Relaxed structures: P-3m1 CaMg2Sb2(0001) on P63/mmc MoSe2(0001)

7 cells of CaMg2Sb2(0001) on 13 of MoSe2(0001), with [41-50] along [7-5-20]; the film is strained by −3.0% and −3.0% in the plane and +1.9% along its normal. The learned potential PET-MAD placed the film on the substrate, for up to three pairs of terminations. DFT then relaxed up to 6 Å on each side of the interface, with the rest of the substrate held and the rest of the film rigid, and the same atoms of each slab alone.

The interface (21 Ca, 42 Mg, 52 Mo, 42 Sb and 104 Se atoms), relaxed in r2SCAN+rVV10:
261
Lattice="-3.31 11.466 0 -8.2749 -8.5995 0 0 0 60.48" pbc="T T F"
Se -8.27 -4.778 6.972
Se -4.96 -4.778 6.972
Se -9.925 -1.911 6.972
Se -6.615 -1.911 6.972
Se -3.305 -1.911 6.972
Se -8.27 0.955 6.972
Se -4.96 0.955 6.972
Se -1.65 0.955 6.972
Se -9.925 3.822 6.972
Se -6.615 3.822 6.972
Se -3.305 3.822 6.972
Se -4.96 6.688 6.972
Se -3.305 9.555 6.972
Mo -8.272 -6.689 8.627
Mo -6.617 -3.823 8.627
Mo -8.272 -0.956 8.627
Mo -4.962 -0.956 8.627
Mo -1.652 -0.956 8.627
Mo -9.927 1.91 8.627
Mo -6.617 1.91 8.627
Mo -3.307 1.91 8.627
Mo -8.272 4.777 8.627
Mo -4.962 4.777 8.627
Mo -1.652 4.777 8.627
Mo -6.617 7.643 8.627
Mo -3.307 7.643 8.627
Se -8.273 -4.779 10.276
Se -4.963 -4.779 10.276
Se -9.928 -1.913 10.276
Se -6.618 -1.912 10.276
Se -3.308 -1.913 10.276
Se -8.273 0.954 10.276
Se -4.963 0.954 10.276
Se -1.653 0.954 10.276
Se -9.928 3.82 10.276
Se -6.617 3.821 10.276
Se -3.308 3.821 10.276
Se -4.963 6.687 10.276
Se -3.308 9.553 10.276
Se -8.275 -6.689 13.56
Se -6.62 -3.822 13.56
Se -8.275 -0.955 13.56
Se -4.965 -0.956 13.56
Se -1.655 -0.955 13.56
Se -9.93 1.911 13.56
Se -6.62 1.911 13.56
Se -3.31 1.911 13.56
Se -8.275 4.777 13.56
Se -4.965 4.777 13.56
Se -1.655 4.777 13.56
Se -6.62 7.644 13.56
Se -3.31 7.644 13.56
Mo -8.275 -4.778 15.22
Mo -4.965 -4.777 15.22
Mo -9.93 -1.911 15.22
Mo -6.62 -1.911 15.22
Mo -3.31 -1.911 15.22
Mo -8.275 0.956 15.22
Mo -4.965 0.956 15.22
Mo -1.655 0.956 15.22
Mo -9.93 3.822 15.22
Mo -6.62 3.822 15.22
Mo -3.31 3.822 15.22
Mo -4.965 6.689 15.22
Mo -3.31 9.555 15.22
Se -8.275 -6.689 16.879
Se -6.62 -3.822 16.879
Se -8.275 -0.955 16.879
Se -4.965 -0.956 16.879
Se -1.655 -0.955 16.879
Se -9.93 1.911 16.879
Se -6.62 1.911 16.879
Se -3.31 1.911 16.879
Se -8.275 4.777 16.879
Se -4.965 4.777 16.879
Se -1.655 4.777 16.879
Se -6.62 7.644 16.879
Se -3.31 7.644 16.879
Se -8.275 -4.778 20.123
Se -4.965 -4.777 20.123
Se -9.93 -1.911 20.123
Se -6.62 -1.911 20.123
Se -3.31 -1.911 20.123
Se -8.275 0.956 20.123
Se -4.965 0.956 20.123
Se -1.655 0.956 20.123
Se -9.93 3.822 20.123
Se -6.62 3.822 20.123
Se -3.31 3.822 20.123
Se -4.965 6.689 20.123
Se -3.31 9.555 20.123
Mo -8.275 -6.689 21.783
Mo -6.62 -3.822 21.783
Mo -8.275 -0.955 21.783
Mo -4.965 -0.956 21.783
Mo -1.655 -0.955 21.783
Mo -9.93 1.911 21.783
Mo -6.62 1.911 21.783
Mo -3.31 1.911 21.783
Mo -8.275 4.777 21.783
Mo -4.965 4.777 21.783
Mo -1.655 4.777 21.783
Mo -6.62 7.644 21.783
Mo -3.31 7.644 21.783
Se -8.275 -4.778 23.442
Se -4.965 -4.777 23.442
Se -9.93 -1.911 23.442
Se -6.62 -1.911 23.442
Se -3.31 -1.911 23.442
Se -8.275 0.956 23.442
Se -4.965 0.956 23.442
Se -1.655 0.956 23.442
Se -9.93 3.822 23.442
Se -6.62 3.822 23.442
Se -3.31 3.822 23.442
Se -4.965 6.689 23.442
Se -3.31 9.555 23.442
Se -6.61 -3.832 26.638
Se -8.253 -0.947 26.596
Se -9.928 1.927 26.643
Se -4.978 4.778 26.646
Se -1.662 4.757 26.6
Se -3.329 7.664 26.604
Se -8.281 -6.708 26.671
Se -4.945 -0.947 26.686
Se -1.669 -0.942 26.694
Se -6.598 1.92 26.668
Se -3.311 1.895 26.691
Se -8.274 4.778 26.673
Se -6.633 7.661 26.672
Mo -9.929 -1.908 28.218
Mo -8.281 -4.769 28.282
Mo -4.971 -4.779 28.326
Mo -6.634 -1.918 28.286
Mo -8.274 0.95 28.28
Mo -9.923 3.821 28.329
Mo -6.62 3.83 28.329
Mo -3.311 3.842 28.296
Mo -4.957 6.694 28.289
Mo -3.293 9.55 28.298
Mo -3.309 -1.919 28.359
Mo -4.976 0.959 28.356
Mo -1.648 0.966 28.361
Se -8.303 -0.97 29.91
Se -1.652 4.817 29.916
Se -3.276 7.626 29.92
Se -8.252 -6.654 29.99
Se -6.646 -3.82 29.962
Se -5 -0.977 29.989
Se -1.622 -0.97 29.993
Se -9.91 1.892 29.968
Se -6.657 1.914 29.989
Se -3.316 1.951 29.992
Se -8.274 4.78 30.004
Se -4.955 4.802 29.971
Se -6.607 7.612 29.992
Mg -7.4 -5.643 32.721
Mg -8.087 2.167 32.718
Mg -6.222 6.271 32.716
Mg -9.999 -1.937 32.819
Mg -5.465 -1.505 32.756
Mg -3.606 2.534 32.759
Mg -4.35 10.369 32.762
Sb -5.276 -4.12 33.597
Sb -7.851 -0.421 33.602
Sb -10.461 3.245 33.608
Sb -5.972 3.674 33.597
Sb -1.481 4.053 33.613
Sb -4.104 7.767 33.614
Sb -3.374 -0.021 33.696
Ca -7.625 -3.029 35.516
Ca -3.149 -2.627 35.533
Ca -10.229 0.668 35.518
Ca -5.748 1.085 35.531
Ca -1.233 1.481 35.535
Ca -8.339 4.757 35.511
Ca -3.858 5.164 35.518
Sb -7.393 -5.614 37.427
Sb -9.997 -1.93 37.417
Sb -5.508 -1.52 37.427
Sb -8.108 2.167 37.427
Sb -3.613 2.577 37.428
Sb -6.215 6.257 37.428
Sb -4.321 10.353 37.428
Mg -5.269 -4.113 38.396
Mg -7.87 -0.427 38.396
Mg -3.378 -0.018 38.396
Mg -10.471 3.258 38.396
Mg -5.979 3.668 38.396
Mg -1.487 4.077 38.396
Mg -4.087 7.763 38.396
Mg -7.397 -5.615 40.341
Mg -9.998 -1.929 40.341
Mg -5.506 -1.52 40.341
Mg -8.106 2.166 40.341
Mg -3.614 2.575 40.341
Mg -6.215 6.261 40.341
Mg -4.324 10.356 40.341
Sb -5.269 -4.113 41.321
Sb -7.87 -0.427 41.321
Sb -3.377 -0.018 41.321
Sb -10.47 3.258 41.321
Sb -5.978 3.668 41.321
Sb -1.486 4.077 41.321
Sb -4.087 7.763 41.321
Ca -7.634 -3.021 43.21
Ca -3.142 -2.611 43.21
Ca -10.234 0.665 43.21
Ca -5.742 1.074 43.21
Ca -1.25 1.484 43.21
Ca -8.343 4.76 43.21
Ca -3.851 5.169 43.21
Sb -7.397 -5.614 45.099
Sb -9.998 -1.929 45.099
Sb -5.506 -1.519 45.099
Sb -8.106 2.166 45.099
Sb -3.614 2.576 45.099
Sb -6.215 6.261 45.099
Sb -4.324 10.356 45.099
Mg -5.269 -4.113 46.08
Mg -7.87 -0.427 46.08
Mg -3.378 -0.018 46.08
Mg -10.471 3.258 46.08
Mg -5.979 3.668 46.08
Mg -1.487 4.077 46.08
Mg -4.087 7.763 46.08
Mg -7.397 -5.615 48.025
Mg -9.998 -1.929 48.025
Mg -5.506 -1.52 48.025
Mg -8.106 2.166 48.025
Mg -3.614 2.575 48.025
Mg -6.215 6.261 48.025
Mg -4.324 10.356 48.025
Sb -5.269 -4.113 49.005
Sb -7.87 -0.427 49.005
Sb -3.377 -0.018 49.005
Sb -10.47 3.258 49.005
Sb -5.978 3.668 49.005
Sb -1.486 4.077 49.005
Sb -4.087 7.763 49.005
Ca -7.633 -3.017 50.873
Ca -3.141 -2.608 50.873
Ca -10.234 0.668 50.873
Ca -5.742 1.078 50.873
Ca -1.25 1.487 50.873
Ca -8.343 4.763 50.873
Ca -3.851 5.173 50.873
Sb -7.4 -5.614 52.845
Sb -10 -1.929 52.845
Sb -5.508 -1.519 52.845
Sb -8.109 2.166 52.845
Sb -3.617 2.576 52.845
Sb -6.217 6.261 52.845
Sb -4.326 10.357 52.845
Mg -5.274 -4.113 53.56
Mg -7.875 -0.427 53.56
Mg -3.382 -0.018 53.56
Mg -10.475 3.258 53.56
Mg -5.983 3.668 53.56
Mg -1.491 4.077 53.56
Mg -4.092 7.763 53.56

The strained slab of P-3m1 CaMg2Sb2(0001) alone (21 Ca, 42 Mg and 42 Sb atoms), relaxed in r2SCAN+rVV10:
105
Lattice="-3.31 11.466 0 -8.2749 -8.5995 0 0 0 34.56" pbc="T T F"
Mg -7.398 -5.615 6.932
Mg -9.998 -1.929 6.932
Mg -5.505 -1.52 6.931
Mg -8.107 2.165 6.933
Mg -3.614 2.576 6.932
Mg -6.215 6.261 6.93
Mg -4.323 10.356 6.933
Sb -5.268 -4.114 7.648
Sb -7.87 -0.429 7.648
Sb -3.377 -0.019 7.649
Sb -10.47 3.256 7.652
Sb -5.977 3.667 7.651
Sb -1.486 4.077 7.652
Sb -4.086 7.761 7.65
Ca -7.63 -3.025 9.62
Ca -3.137 -2.616 9.62
Ca -10.23 0.659 9.622
Ca -5.738 1.069 9.621
Ca -1.246 1.479 9.621
Ca -8.34 4.756 9.621
Ca -3.848 5.164 9.621
Sb -7.395 -5.62 11.492
Sb -9.996 -1.934 11.492
Sb -5.503 -1.524 11.492
Sb -8.104 2.161 11.492
Sb -3.612 2.57 11.493
Sb -6.213 6.256 11.492
Sb -4.322 10.351 11.492
Mg -5.268 -4.117 12.466
Mg -7.869 -0.432 12.466
Mg -3.377 -0.022 12.466
Mg -10.47 3.254 12.466
Mg -5.978 3.663 12.466
Mg -1.486 4.072 12.466
Mg -4.086 7.758 12.466
Mg -7.396 -5.619 14.411
Mg -9.997 -1.934 14.411
Mg -5.505 -1.524 14.411
Mg -8.105 2.161 14.411
Mg -3.613 2.571 14.411
Mg -6.214 6.256 14.411
Mg -4.323 10.351 14.411
Sb -5.268 -4.117 15.391
Sb -7.869 -0.432 15.391
Sb -3.377 -0.022 15.391
Sb -10.469 3.254 15.391
Sb -5.977 3.663 15.391
Sb -1.485 4.073 15.391
Sb -4.086 7.758 15.391
Ca -7.633 -3.025 17.28
Ca -3.141 -2.616 17.28
Ca -10.233 0.66 17.28
Ca -5.741 1.07 17.28
Ca -1.249 1.479 17.28
Ca -8.342 4.755 17.28
Ca -3.85 5.165 17.28
Sb -7.396 -5.619 19.169
Sb -9.997 -1.933 19.169
Sb -5.505 -1.524 19.169
Sb -8.105 2.162 19.169
Sb -3.613 2.571 19.169
Sb -6.214 6.257 19.169
Sb -4.323 10.352 19.169
Mg -5.268 -4.117 20.149
Mg -7.869 -0.432 20.149
Mg -3.377 -0.022 20.149
Mg -10.47 3.254 20.149
Mg -5.978 3.663 20.149
Mg -1.486 4.072 20.149
Mg -4.086 7.758 20.149
Mg -7.396 -5.619 22.094
Mg -9.997 -1.934 22.094
Mg -5.505 -1.524 22.094
Mg -8.105 2.161 22.094
Mg -3.613 2.571 22.094
Mg -6.214 6.256 22.094
Mg -4.323 10.351 22.094
Sb -5.268 -4.117 23.075
Sb -7.869 -0.432 23.075
Sb -3.377 -0.022 23.075
Sb -10.469 3.254 23.075
Sb -5.977 3.663 23.075
Sb -1.485 4.073 23.075
Sb -4.086 7.758 23.075
Ca -7.632 -3.022 24.943
Ca -3.14 -2.612 24.943
Ca -10.233 0.664 24.943
Ca -5.741 1.073 24.943
Ca -1.249 1.483 24.943
Ca -8.342 4.759 24.943
Ca -3.85 5.168 24.943
Sb -7.399 -5.619 26.915
Sb -9.999 -1.933 26.915
Sb -5.507 -1.524 26.915
Sb -8.108 2.162 26.915
Sb -3.616 2.571 26.915
Sb -6.217 6.257 26.915
Sb -4.325 10.352 26.915
Mg -5.273 -4.117 27.63
Mg -7.874 -0.432 27.63
Mg -3.381 -0.022 27.63
Mg -10.474 3.254 27.63
Mg -5.982 3.663 27.63
Mg -1.49 4.073 27.63
Mg -4.091 7.758 27.63
